Relaxed surfaces of SbPO4 (P21/m)

Miller indices refer to the conventional cell with roughly a = 5.0 Å, b = 6.9 Å, c = 4.7 Å, beta = 96.8°. A slab's termination, or an adsorbate's site, needn't be the most stable one. Unless it was free, the lattice is the bulk crystal's, which may come from another functional.

A (100) slab (24 O, 6 P and 6 Sb atoms), relaxed in r2SCAN+rVV10:
36
Lattice="4.7284 0 0 0 6.7612 0 0 0 27.6795" pbc="T T F"
Sb 0.852 5.071 7.173
O 0.72 0.444 7.39
O 0.72 2.937 7.39
O 3.709 5.071 7.87
P 1.102 1.69 8.172
O 2.629 1.69 8.477
O 1.581 5.071 9.039
P 3.115 5.071 9.317
O 0.475 1.69 9.609
O 3.526 3.853 10.119
O 3.526 6.289 10.119
Sb 3.361 1.69 10.368
Sb 0.46 5.071 12.208
O 0.3 0.469 12.472
O 0.3 2.912 12.472
O 3.339 5.071 12.964
P 0.705 1.69 13.283
O 2.233 1.69 13.568
O 1.194 5.071 14.111
P 2.722 5.071 14.397
O 0.088 1.69 14.715
O 3.127 3.849 15.208
O 3.127 6.293 15.208
Sb 2.967 1.69 15.472
Sb 0.066 5.071 17.311
O 4.629 0.472 17.561
O 4.629 2.908 17.561
O 2.952 5.071 18.071
P 0.311 1.69 18.363
O 1.846 1.69 18.641
O 0.798 5.071 19.203
P 2.325 5.071 19.507
O 4.446 1.69 19.81
O 2.707 3.824 20.289
O 2.707 6.318 20.289
Sb 2.575 1.69 20.507
